Relaxed structures from a DFT study of these cases:
- dicarbonyl(methylcyclopentadienyl)(nitrosyl)molybdenum adsorbed on a full inhibitor layer of acetylacetone (enol) (bound by Hacac + OH* → C5H7O2* + H2O; 3.6 per nm²) on amorphous Al2O3 with 7.2 OH per nm²
- the reaction [C5H7O2]* + Mo(MeCp)(CO)2(NO) → [C5H7O2]Mo(MeCp)(CO)(NO)* + CO (Mo(MeCp)(CO)2(NO) = dicarbonyl(methylcyclopentadienyl)(nitrosyl)molybdenum) at a full inhibitor layer of acetylacetone (enol) (bound by Hacac + OH* → C5H7O2* + H2O; 3.6 per nm²) on amorphous Al2O3 with 7.2 OH per nm²
- the reaction Mo(MeCp)(CO)2(NO) → Mo(MeCp)(CO)(NO)* + CO (Mo(MeCp)(CO)2(NO) = dicarbonyl(methylcyclopentadienyl)(nitrosyl)molybdenum) at a full inhibitor layer of acetylacetone (enol) (bound by Hacac + OH* → C5H7O2* + H2O; 3.6 per nm²) on amorphous Al2O3 with 7.2 OH per nm²
- the reaction O-H* + Mo(MeCp)(CO)2(NO) → O-Mo(CO)2(NO)* + MeCpH (Mo(MeCp)(CO)2(NO) = dicarbonyl(methylcyclopentadienyl)(nitrosyl)molybdenum) at a full inhibitor layer of acetylacetone (enol) (bound by Hacac + OH* → C5H7O2* + H2O; 3.6 per nm²) on amorphous Al2O3 with 7.2 OH per nm²
- dicarbonyl(methylcyclopentadienyl)(nitrosyl)molybdenum adsorbed on a full inhibitor layer of acetylacetone (enol) (bound by Hacac + OH* → C5H7O2* + H2O; 3.6 per nm²), less one molecule per cell, on amorphous Al2O3 with 7.2 OH per nm²
- the reaction O-H* + Mo(MeCp)(CO)2(NO) → O-Mo(CO)2(NO)* + MeCpH (Mo(MeCp)(CO)2(NO) = dicarbonyl(methylcyclopentadienyl)(nitrosyl)molybdenum) at a full inhibitor layer of acetylacetone (enol) (bound by Hacac + OH* → C5H7O2* + H2O; 3.6 per nm²), less one molecule per cell, on amorphous Al2O3 with 7.2 OH per nm²
- the reaction Mo(MeCp)(CO)2(NO) → Mo(MeCp)(CO)(NO)* + CO (Mo(MeCp)(CO)2(NO) = dicarbonyl(methylcyclopentadienyl)(nitrosyl)molybdenum) at a full inhibitor layer of acetylacetone (enol) (bound by Hacac + OH* → C5H7O2* + H2O; 3.6 per nm²), less one molecule per cell, on amorphous Al2O3 with 7.2 OH per nm²
- the reaction [C5H7O2]* + Mo(MeCp)(CO)2(NO) → [C5H7O2]Mo(MeCp)(CO)(NO)* + CO (Mo(MeCp)(CO)2(NO) = dicarbonyl(methylcyclopentadienyl)(nitrosyl)molybdenum) at a full inhibitor layer of acetylacetone (enol) (bound by Hacac + OH* → C5H7O2* + H2O; 3.6 per nm²), less one molecule per cell, on amorphous Al2O3 with 7.2 OH per nm²

They can include metastable forms and reference structures, such as a clean host or a free molecule. Learned potentials proposed many of the starting structures, and made any amorphous part.

A slab (Al36C23H39MoNO67), relaxed in r2SCAN+rVV10 with the first 52 atoms held:
167
Lattice="10.3634 0 0 -0.0736 10.699 0 0 0 32.5" pbc="T T F"
H 0.559 4.656 6
H 9.607 0.713 6.199
H 5.632 10.403 6.731
O 0.467 5.129 6.829
O 9.748 10.666 6.761
H 9.216 6.821 7.071
O 5.081 10.394 7.52
H 5.85 3.325 7.611
H 1.074 0.032 7.696
O 8.667 6.339 7.703
O 9.895 2.857 7.856
O 7.309 9.059 7.923
O 7.394 1.112 8.008
O 5.21 2.731 8.013
O 2.407 3.369 8.13
Al 9.449 4.684 8.081
Al 1.776 5.05 8.104
O 2.843 6.349 8.106
Al 8.641 10.293 8.097
O 1.708 0.529 8.281
Al 1.059 2.227 8.485
Al 5.694 1.061 8.626
O 7.882 4.029 8.639
O 9.609 8.793 8.656
Al 8.473 2.212 8.85
Al 5.698 9.097 8.78
Al 8.071 7.672 8.858
O 3.776 9.044 9.201
Al 3.864 3.176 9.336
O 0.419 4.942 9.326
O 9.387 0.712 9.424
Al 3.141 7.388 9.432
O 4.031 1.361 9.509
O 6.329 7.542 9.528
Al 2.936 10.63 9.5
O 5.972 10.427 9.972
Al 6.879 4.149 10.114
O 0.801 2.328 10.245
O 5.134 4.168 10.174
Al 10.305 8.272 10.16
O 1.593 7.613 10.329
O 9.011 7.104 10.36
O 7.605 2.534 10.503
O 2.728 4.054 10.619
Al 0.226 0.58 10.739
O 4.096 6.629 10.674
Al 0.954 4.024 10.781
O 1.936 10.629 10.955
O 7.274 5.504 11.122
Al 5.875 6.843 11.183
O 9.971 9.604 11.252
Al 4.009 4.947 11.604
Al 5.902 10.11 11.637
Al 8.884 5.95 11.719
O 10.021 4.569 11.913
Al 8.026 1.829 12.083
Al 2.005 7.265 12.068
O 9.711 1.261 12.228
O 6.43 8.443 12.199
O 4.393 10.486 12.492
O 6.833 0.622 12.558
O 2.5 5.651 12.552
O 5.229 5.993 12.625
O 0.266 7.397 12.607
O 4.559 3.534 12.722
Al 2.549 10.398 12.683
Al 10.098 9.101 12.893
O 2.719 8.544 13.064
O 7.733 3.164 13.189
O 2.356 1.365 13.385
O 8.61 5.916 13.588
O 0.838 10.223 13.578
Al 6.058 3.291 13.747
Al 0.321 1.19 13.769
Al 3.53 2.569 13.805
Al 9.579 4.307 13.774
Al 7.128 8.444 13.885
Al 5.406 0.216 13.995
O 0.358 2.95 14.028
O 8.883 8.517 14.012
Al 2.305 5.321 14.278
Al 5.168 6.118 14.331
Al 10.009 6.982 14.373
O 5.088 1.88 14.469
H 1.198 3.24 14.487
O 0.586 5.48 14.481
O 6.723 9.971 14.693
O 2.735 3.746 14.799
O 6.043 4.656 14.859
O 3.511 6.566 14.876
O 6.54 7.113 14.861
Al 2.897 8.325 14.928
O 4.041 9.873 14.932
O 9.373 1.009 15.095
O 1 8.058 15.125
Al 7.571 5.559 15.345
O 8.742 4.135 15.442
H 0.64 8.811 15.613
Al 7.937 0.066 15.814
H 4.2 9.9 15.889
O 7.353 1.786 16.021
Al 9.061 2.541 16.109
O 9.131 6.618 16.079
H 6.647 1.987 16.638
O 0.521 2.559 16.612
O 3.048 8.58 16.726
H 1.325 6.758 16.753
O 9.078 9.81 16.838
H 3.046 2.663 16.943
H 1.046 5.023 16.881
H 2.681 0.945 16.982
O 6.874 5.618 17.117
C 9.679 6.145 17.175
H 2.91 7.79 17.25
O 6.535 10.377 17.211
C 0.785 5.999 17.306
C 2.569 1.882 17.542
C 1.109 2.173 17.669
H 0.697 8.676 17.899
O 8.69 2.552 17.987
C 9.015 9.327 18.028
C 7.531 5.562 18.194
C 8.917 5.735 18.251
C 6.623 9.721 18.29
H 1.059 6.004 18.355
H 4.563 9.241 18.413
H 3.056 1.759 18.51
C -0.035 8.977 18.649
C 7.837 9.193 18.755
C 0.433 2.002 18.885
H 4.136 6.739 18.938
C 9.422 2.217 18.979
C 5.362 9.574 19.084
H 0.357 9.886 19.118
H 3.373 4.179 19.238
H 9.438 5.464 19.159
H 6.053 4.487 19.291
C 6.765 5.298 19.447
H 10.225 8.21 19.415
H 5.07 10.556 19.469
C 3.355 6.38 19.592
C 2.946 5.031 19.746
H 6.191 6.195 19.693
H 7.87 8.712 19.723
H 0.984 1.689 19.761
H 5.481 8.892 19.924
H 8.108 1.109 20.212
C 8.709 2.022 20.281
H 7.412 5.073 20.293
C 2.501 7.183 20.41
H 8.015 2.844 20.458
H 2.547 8.259 20.503
C 1.848 4.999 20.654
H 1.294 4.122 20.951
H 9.393 1.923 21.122
C 1.566 6.338 21.06
H 9.884 6.862 21.372
Mo 3.786 5.741 21.814
C 0.445 6.766 21.95
N 4.936 4.376 22.115
O 5.674 3.47 22.219
C 5.203 7.061 22.197
H 0.648 7.733 22.411
O 6.054 7.822 22.356
H 0.263 6.04 22.742
C 3.196 5.807 23.708
O 2.792 5.83 24.783

A slab (Al36C23H39MoNO67), relaxed in r2SCAN+rVV10 with the first 52 atoms held:
167
Lattice="10.3634 0 0 -0.0736 10.699 0 0 0 32.5" pbc="T T F"
H 0.559 4.656 6
H 9.607 0.713 6.199
H 5.632 10.403 6.731
O 0.467 5.129 6.829
O 9.748 10.666 6.761
H 9.216 6.821 7.071
O 5.081 10.394 7.52
H 5.85 3.325 7.611
H 1.074 0.032 7.696
O 8.667 6.339 7.703
O 9.895 2.857 7.856
O 7.309 9.059 7.923
O 7.394 1.112 8.008
O 5.21 2.731 8.013
O 2.407 3.369 8.13
Al 9.449 4.684 8.081
Al 1.776 5.05 8.104
O 2.843 6.349 8.106
Al 8.641 10.293 8.097
O 1.708 0.529 8.281
Al 1.059 2.227 8.485
Al 5.694 1.061 8.626
O 7.882 4.029 8.639
O 9.609 8.793 8.656
Al 8.473 2.212 8.85
Al 5.698 9.097 8.78
Al 8.071 7.672 8.858
O 3.776 9.044 9.201
Al 3.864 3.176 9.336
O 0.419 4.942 9.326
O 9.387 0.712 9.424
Al 3.141 7.388 9.432
O 4.031 1.361 9.509
O 6.329 7.542 9.528
Al 2.936 10.63 9.5
O 5.972 10.427 9.972
Al 6.879 4.149 10.114
O 0.801 2.328 10.245
O 5.134 4.168 10.174
Al 10.305 8.272 10.16
O 1.593 7.613 10.329
O 9.011 7.104 10.36
O 7.605 2.534 10.503
O 2.728 4.054 10.619
Al 0.226 0.58 10.739
O 4.096 6.629 10.674
Al 0.954 4.024 10.781
O 1.936 10.629 10.955
O 7.274 5.504 11.122
Al 5.875 6.843 11.183
O 9.971 9.604 11.252
Al 4.009 4.947 11.604
Al 5.898 10.114 11.64
Al 8.883 5.95 11.719
O 10.025 4.573 11.915
Al 8.023 1.829 12.086
Al 2.005 7.264 12.069
O 9.711 1.267 12.222
O 6.426 8.445 12.195
O 4.391 10.481 12.505
O 6.834 0.619 12.56
O 2.5 5.649 12.553
O 5.232 5.985 12.618
O 0.27 7.404 12.614
O 4.552 3.537 12.733
Al 2.545 10.398 12.689
Al 10.097 9.108 12.893
O 2.715 8.54 13.071
O 7.725 3.163 13.191
O 2.355 1.369 13.383
O 8.617 5.924 13.585
O 0.834 10.23 13.58
Al 6.055 3.294 13.75
Al 0.311 1.198 13.767
Al 3.528 2.567 13.816
Al 9.588 4.318 13.777
Al 7.126 8.452 13.877
Al 5.391 0.211 14.011
O 0.359 2.956 14.037
O 8.88 8.529 14.012
Al 2.312 5.315 14.279
Al 5.176 6.113 14.321
Al 10.017 6.992 14.378
O 5.091 1.881 14.478
H 1.204 3.239 14.495
O 0.595 5.489 14.485
O 6.709 9.97 14.7
O 2.729 3.74 14.814
O 6.538 7.119 14.842
O 6.049 4.659 14.865
O 3.522 6.554 14.87
Al 2.886 8.307 14.936
O 4.003 9.88 14.951
O 9.334 1.025 15.055
O 1 8.075 15.144
Al 7.576 5.572 15.343
O 8.74 4.146 15.437
H 0.615 8.829 15.612
Al 7.951 0.048 15.813
H 4.146 9.891 15.912
O 7.366 1.755 16.104
Al 9.048 2.551 16.106
O 9.134 6.639 16.061
O 0.499 2.452 16.607
H 6.678 1.957 16.74
H 0.995 5.107 16.797
O 3.069 8.44 16.76
O 9.158 9.827 16.802
H 3.034 2.543 16.995
H 1.364 6.825 16.956
H 2.586 0.848 17.102
O 6.847 5.726 17.1
H 3.585 7.698 17.082
C 9.654 6.234 17.199
O 6.602 10.29 17.23
C 0.75 6.018 17.356
C 2.513 1.811 17.62
C 1.07 2.189 17.712
H 0.851 8.788 17.858
O 8.681 2.773 17.972
C 9.175 9.469 18.038
C 7.458 5.84 18.198
C 8.85 5.966 18.285
H 0.968 5.852 18.408
C 6.782 9.784 18.377
H 2.984 1.721 18.598
H 3.946 4.825 18.581
C 0.16 9.172 18.61
H 4.755 9.2 18.643
C 8.045 9.399 18.846
C 0.396 2.232 18.939
C 9.4 2.546 19
H 0.579 10.121 18.966
H 2.373 4.368 19.22
H 9.323 5.812 19.245
H 2.266 7.386 19.241
C 5.565 9.634 19.237
H 5.798 6.488 19.333
C 6.635 5.797 19.443
C 3.387 4.648 19.505
H 0.092 8.494 19.459
H 5.225 10.627 19.549
H 6.214 4.795 19.561
H 0.933 2.022 19.853
H 8.149 9.019 19.852
H 3.837 3.795 20.013
C 2.833 7.122 20.121
H 5.753 9.033 20.125
H 7.735 2.139 20.255
C 8.701 2.643 20.322
H 7.21 6.059 20.329
C 3.422 5.859 20.383
H 8.504 3.697 20.542
H 9.289 2.225 21.134
C 3.167 8.016 21.181
H 2.886 9.056 21.242
C 4.126 5.973 21.623
O 9.29 7.242 21.567
C 0.004 6.881 21.772
H 4.702 5.186 22.087
C 3.973 7.302 22.107
O 1.067 3.285 22.212
C 1.298 4.414 22.186
Mo 1.855 6.307 22.162
H 4.394 7.695 23.02
N 1.543 6.471 23.942
O 1.404 6.608 25.094

A slab (Al36C23H39MoNO67), relaxed in r2SCAN+rVV10 with the first 52 atoms held:
167
Lattice="10.3634 0 0 -0.0736 10.699 0 0 0 32.5" pbc="T T F"
H 0.559 4.656 6
H 9.607 0.713 6.199
H 5.632 10.403 6.731
O 0.467 5.129 6.829
O 9.748 10.666 6.761
H 9.216 6.821 7.071
O 5.081 10.394 7.52
H 5.85 3.325 7.611
H 1.074 0.032 7.696
O 8.667 6.339 7.703
O 9.895 2.857 7.856
O 7.309 9.059 7.923
O 7.394 1.112 8.008
O 5.21 2.731 8.013
O 2.407 3.369 8.13
Al 9.449 4.684 8.081
Al 1.776 5.05 8.104
O 2.843 6.349 8.106
Al 8.641 10.293 8.097
O 1.708 0.529 8.281
Al 1.059 2.227 8.485
Al 5.694 1.061 8.626
O 7.882 4.029 8.639
O 9.609 8.793 8.656
Al 8.473 2.212 8.85
Al 5.698 9.097 8.78
Al 8.071 7.672 8.858
O 3.776 9.044 9.201
Al 3.864 3.176 9.336
O 0.419 4.942 9.326
O 9.387 0.712 9.424
Al 3.141 7.388 9.432
O 4.031 1.361 9.509
O 6.329 7.542 9.528
Al 2.936 10.63 9.5
O 5.972 10.427 9.972
Al 6.879 4.149 10.114
O 0.801 2.328 10.245
O 5.134 4.168 10.174
Al 10.305 8.272 10.16
O 1.593 7.613 10.329
O 9.011 7.104 10.36
O 7.605 2.534 10.503
O 2.728 4.054 10.619
Al 0.226 0.58 10.739
O 4.096 6.629 10.674
Al 0.954 4.024 10.781
O 1.936 10.629 10.955
O 7.274 5.504 11.122
Al 5.875 6.843 11.183
O 9.971 9.604 11.252
Al 4.009 4.947 11.604
Al 5.901 10.115 11.641
Al 8.883 5.951 11.721
O 10.024 4.575 11.916
Al 8.028 1.831 12.085
Al 2.002 7.262 12.069
O 9.714 1.266 12.225
O 6.427 8.445 12.195
O 4.392 10.48 12.504
O 6.837 0.621 12.562
O 2.497 5.647 12.552
O 5.231 5.985 12.617
O 0.268 7.403 12.616
O 4.556 3.534 12.728
Al 2.546 10.394 12.688
Al 10.096 9.106 12.892
O 2.716 8.536 13.07
O 7.733 3.166 13.189
O 2.349 1.37 13.379
O 8.615 5.926 13.588
O 0.836 10.226 13.578
Al 0.328 1.201 13.763
Al 3.526 2.569 13.808
Al 6.059 3.284 13.751
Al 9.581 4.317 13.778
Al 7.124 8.447 13.878
Al 5.389 0.209 14.013
O 0.359 2.961 14.034
O 8.879 8.529 14.014
Al 2.307 5.316 14.279
Al 5.172 6.108 14.319
Al 10.013 6.993 14.386
O 5.08 1.877 14.474
H 1.199 3.246 14.497
O 0.592 5.492 14.494
O 6.706 9.965 14.7
O 2.731 3.742 14.807
O 6.532 7.115 14.845
O 6.047 4.654 14.859
O 3.52 6.553 14.867
Al 2.882 8.304 14.934
O 3.992 9.885 14.947
O 9.371 1.024 15.073
O 0.998 8.081 15.15
Al 7.569 5.57 15.345
O 8.737 4.15 15.443
H 0.606 8.849 15.589
Al 7.961 0.057 15.792
H 4.113 9.908 15.91
O 7.349 1.774 16
Al 9.044 2.551 16.101
O 9.122 6.638 16.076
H 6.649 1.969 16.626
O 0.492 2.546 16.628
H 0.998 5.118 16.84
O 3.079 8.428 16.759
O 9.169 9.796 16.761
H 3.003 2.724 17.011
H 1.335 6.845 16.959
H 3.692 7.747 17.047
H 2.662 1.007 17.127
O 6.828 5.698 17.096
C 9.636 6.219 17.212
O 6.645 10.36 17.233
C 0.736 6.037 17.377
C 2.527 1.967 17.64
C 1.061 2.246 17.724
H 0.904 8.856 17.787
O 8.635 2.622 17.963
C 9.2 9.444 17.995
C 7.442 5.757 18.198
C 8.831 5.902 18.288
H 0.96 5.903 18.434
C 6.83 9.847 18.377
H 2.997 1.907 18.621
C 0.18 9.112 18.559
H 4.803 9.309 18.695
H 3.696 4.789 18.828
C 8.08 9.408 18.822
C 0.364 2.155 18.936
C 9.348 2.356 18.989
H 2.499 7.533 19.054
H 0.551 10.005 19.076
H 9.306 5.707 19.239
H 0.112 8.312 19.297
C 5.625 9.758 19.26
H 6.083 4.68 19.424
C 6.618 5.632 19.44
H 5.865 6.424 19.441
H 5.379 0.07 19.531
H 2.161 4.439 19.604
H 0.899 1.914 19.844
C 3.195 4.729 19.797
H 8.191 9.042 19.833
C 2.919 7.317 20.028
H 7.917 1.385 20.202
H 5.815 9.188 20.168
C 8.604 2.232 20.282
H 7.22 5.703 20.345
H 8.006 3.13 20.443
H 3.662 3.931 20.375
C 3.305 6.034 20.523
H 3.1 9.353 20.915
C 3.266 8.29 21.006
H 9.265 2.08 21.132
O 9.915 4.801 21.439
N 0.337 5.643 21.674
C 3.884 6.232 21.808
Mo 1.623 6.881 21.982
C 3.864 7.631 22.102
C 0.309 8.358 22.069
O 9.926 9.236 22.079
H 4.302 5.457 22.435
H 4.24 8.096 23.001
C 1.471 6.651 23.941
O 1.428 6.494 25.079

A slab (Al36C15H32O64), relaxed in r2SCAN+rVV10 with the first 52 atoms held:
147
Lattice="10.3634 0 0 -0.0736 10.699 0 0 0 30" pbc="T T F"
H 0.559 4.656 6
H 9.607 0.713 6.199
H 5.632 10.403 6.731
O 0.467 5.129 6.829
O 9.748 10.666 6.761
H 9.216 6.821 7.071
O 5.081 10.394 7.52
H 5.85 3.325 7.611
H 1.074 0.032 7.696
O 8.667 6.339 7.703
O 9.895 2.857 7.856
O 7.309 9.059 7.923
O 7.394 1.112 8.008
O 5.21 2.731 8.013
O 2.407 3.369 8.13
Al 9.449 4.684 8.081
Al 1.776 5.05 8.104
O 2.843 6.349 8.106
Al 8.641 10.293 8.097
O 1.708 0.529 8.281
Al 1.059 2.227 8.485
Al 5.694 1.061 8.626
O 7.882 4.029 8.639
O 9.609 8.793 8.656
Al 8.473 2.212 8.85
Al 5.698 9.097 8.78
Al 8.071 7.672 8.858
O 3.776 9.044 9.201
Al 3.864 3.176 9.336
O 0.419 4.942 9.326
O 9.387 0.712 9.424
Al 3.141 7.388 9.432
O 4.031 1.361 9.509
O 6.329 7.542 9.528
Al 2.936 10.63 9.5
O 5.972 10.427 9.972
Al 6.879 4.149 10.114
O 0.801 2.328 10.245
O 5.134 4.168 10.174
Al 10.305 8.272 10.16
O 1.593 7.613 10.329
O 9.011 7.104 10.36
O 7.605 2.534 10.503
O 2.728 4.054 10.619
Al 0.226 0.58 10.739
O 4.096 6.629 10.674
Al 0.954 4.024 10.781
O 1.936 10.629 10.955
O 7.274 5.504 11.122
Al 5.875 6.843 11.183
O 9.971 9.604 11.252
Al 4.009 4.947 11.604
Al 5.901 10.113 11.638
Al 8.884 5.951 11.721
O 10.025 4.574 11.917
Al 8.027 1.829 12.083
Al 2.003 7.264 12.069
O 9.713 1.264 12.225
O 6.43 8.445 12.194
O 4.392 10.483 12.498
O 6.835 0.622 12.557
O 2.497 5.649 12.552
O 5.229 5.988 12.619
O 0.267 7.399 12.615
O 4.557 3.533 12.722
Al 2.547 10.396 12.685
Al 10.098 9.104 12.894
O 2.718 8.54 13.068
O 7.733 3.163 13.189
O 2.355 1.367 13.38
O 8.617 5.921 13.594
O 0.837 10.225 13.578
Al 6.058 3.289 13.742
Al 0.32 1.194 13.766
Al 3.531 2.566 13.804
Al 9.587 4.313 13.78
Al 7.128 8.45 13.878
Al 5.395 0.212 14.005
O 0.361 2.954 14.032
O 8.883 8.524 14.018
Al 2.308 5.319 14.279
Al 5.171 6.114 14.324
Al 10.015 6.99 14.388
O 5.09 1.881 14.47
H 1.206 3.24 14.487
O 0.592 5.486 14.499
O 6.716 9.972 14.693
O 2.733 3.742 14.798
O 6.538 7.116 14.841
O 6.048 4.655 14.851
O 3.518 6.556 14.873
Al 2.896 8.314 14.933
O 4.017 9.883 14.942
O 9.358 1.018 15.074
O 1.003 8.067 15.141
Al 7.573 5.565 15.331
O 8.743 4.142 15.443
H 0.636 8.822 15.621
Al 7.945 0.06 15.808
H 4.176 9.883 15.9
O 7.363 1.772 16.06
Al 9.059 2.546 16.107
O 9.12 6.634 16.088
O 0.519 2.51 16.606
H 6.662 1.978 16.681
O 3.083 8.496 16.741
O 9.116 9.834 16.833
H 3.036 2.797 16.937
H 0.997 5.16 16.866
H 1.288 6.89 16.967
O 6.825 5.689 17.076
H 2.741 1.083 17.177
C 9.619 6.231 17.234
H 3.304 7.659 17.153
O 6.56 10.332 17.209
C 0.722 6.072 17.407
C 2.589 2.073 17.623
C 1.12 2.328 17.708
H 0.789 8.812 17.933
O 8.687 2.669 17.979
C 9.101 9.463 18.064
C 7.413 5.759 18.188
C 8.8 5.916 18.303
C 6.699 9.793 18.344
H 0.97 5.949 18.46
H 4.676 9.184 18.538
H 3.071 2.097 18.599
C 0.074 9.179 18.67
C 7.946 9.381 18.837
C 0.45 2.343 18.941
C 9.433 2.517 19.003
H 0.472 10.131 19.04
C 5.452 9.642 19.16
H 9.267 5.739 19.262
H 5.994 4.7 19.368
C 6.547 5.641 19.404
H 5.809 6.446 19.375
H 5.083 10.636 19.433
H 0.003 8.491 19.512
H 8.018 8.987 19.841
H 1.01 2.2 19.854
H 5.613 9.063 20.069
C 8.723 2.501 20.324
H 7.115 5.706 20.331
H 8.116 1.594 20.379
H 8.04 3.35 20.381
H 9.411 2.52 21.166

A slab (Al36C15H32O64), relaxed in r2SCAN+rVV10 with the first 52 atoms held:
147
Lattice="10.3634 0 0 -0.0736 10.699 0 0 0 30" pbc="T T F"
H 0.559 4.656 6
H 9.607 0.713 6.199
H 5.632 10.403 6.731
O 0.467 5.129 6.829
O 9.748 10.666 6.761
H 9.216 6.821 7.071
O 5.081 10.394 7.52
H 5.85 3.325 7.611
H 1.074 0.032 7.696
O 8.667 6.339 7.703
O 9.895 2.857 7.856
O 7.309 9.059 7.923
O 7.394 1.112 8.008
O 5.21 2.731 8.013
O 2.407 3.369 8.13
Al 9.449 4.684 8.081
Al 1.776 5.05 8.104
O 2.843 6.349 8.106
Al 8.641 10.293 8.097
O 1.708 0.529 8.281
Al 1.059 2.227 8.485
Al 5.694 1.061 8.626
O 7.882 4.029 8.639
O 9.609 8.793 8.656
Al 8.473 2.212 8.85
Al 5.698 9.097 8.78
Al 8.071 7.672 8.858
O 3.776 9.044 9.201
Al 3.864 3.176 9.336
O 0.419 4.942 9.326
O 9.387 0.712 9.424
Al 3.141 7.388 9.432
O 4.031 1.361 9.509
O 6.329 7.542 9.528
Al 2.936 10.63 9.5
O 5.972 10.427 9.972
Al 6.879 4.149 10.114
O 0.801 2.328 10.245
O 5.134 4.168 10.174
Al 10.305 8.272 10.16
O 1.593 7.613 10.329
O 9.011 7.104 10.36
O 7.605 2.534 10.503
O 2.728 4.054 10.619
Al 0.226 0.58 10.739
O 4.096 6.629 10.674
Al 0.954 4.024 10.781
O 1.936 10.629 10.955
O 7.274 5.504 11.122
Al 5.875 6.843 11.183
O 9.971 9.604 11.252
Al 4.009 4.947 11.604
Al 5.901 10.115 11.639
Al 8.884 5.951 11.721
O 10.024 4.573 11.916
Al 8.028 1.829 12.084
Al 2.003 7.263 12.069
O 9.713 1.262 12.227
O 6.429 8.445 12.194
O 4.391 10.482 12.498
O 6.833 0.625 12.558
O 2.496 5.649 12.551
O 5.228 5.988 12.619
O 0.266 7.399 12.615
O 4.557 3.532 12.722
Al 2.546 10.394 12.686
Al 10.097 9.103 12.894
O 2.717 8.538 13.069
O 7.737 3.164 13.19
O 2.351 1.368 13.38
O 8.615 5.921 13.592
O 0.837 10.223 13.579
Al 6.059 3.286 13.743
Al 0.322 1.192 13.769
Al 3.528 2.567 13.803
Al 9.579 4.31 13.778
Al 7.127 8.448 13.877
Al 5.39 0.211 14.006
O 0.354 2.952 14.037
O 8.881 8.523 14.017
Al 2.305 5.319 14.278
Al 5.17 6.112 14.323
Al 10.012 6.988 14.387
O 5.085 1.879 14.47
H 1.2 3.241 14.489
O 0.589 5.484 14.496
O 6.712 9.97 14.691
O 2.729 3.742 14.796
O 6.536 7.115 14.84
O 6.047 4.654 14.85
O 3.516 6.554 14.873
Al 2.893 8.312 14.934
O 4.01 9.883 14.942
O 9.362 1.013 15.082
O 1.001 8.064 15.142
Al 7.571 5.566 15.333
O 8.74 4.145 15.444
H 0.635 8.812 15.632
Al 7.935 0.065 15.807
H 4.164 9.886 15.901
O 7.354 1.782 16.032
Al 9.057 2.546 16.104
O 9.119 6.634 16.087
H 6.647 1.992 16.644
O 0.512 2.527 16.615
O 3.081 8.491 16.742
H 0.993 5.16 16.846
O 9.086 9.829 16.843
H 3.018 2.882 16.968
H 1.292 6.886 16.977
O 6.824 5.69 17.076
H 3.332 7.66 17.149
H 2.766 1.162 17.205
C 9.618 6.229 17.233
O 6.535 10.363 17.2
C 0.722 6.064 17.403
C 2.584 2.147 17.651
C 1.107 2.361 17.723
O 8.667 2.65 17.97
H 0.722 8.744 17.965
C 9.056 9.458 18.074
C 7.411 5.761 18.188
C 8.8 5.915 18.303
C 6.657 9.821 18.337
H 0.969 5.923 18.454
H 4.612 9.283 18.516
H 3.056 2.184 18.631
C 0.023 9.165 18.688
C 7.894 9.386 18.836
C 0.427 2.362 18.95
C 9.407 2.512 19
H 0.452 10.122 19.008
C 5.403 9.701 19.147
H 9.266 5.738 19.261
H 5.149 0.004 19.439
H 5.968 4.722 19.355
C 6.543 5.649 19.404
H 5.824 6.471 19.385
H 10.3 8.518 19.561
H 7.952 8.987 19.839
H 0.982 2.235 19.868
H 5.54 9.1 20.045
C 8.685 2.484 20.314
H 7.923 3.262 20.325
H 7.112 5.69 20.331
H 8.167 1.523 20.401
H 9.356 2.601 21.164
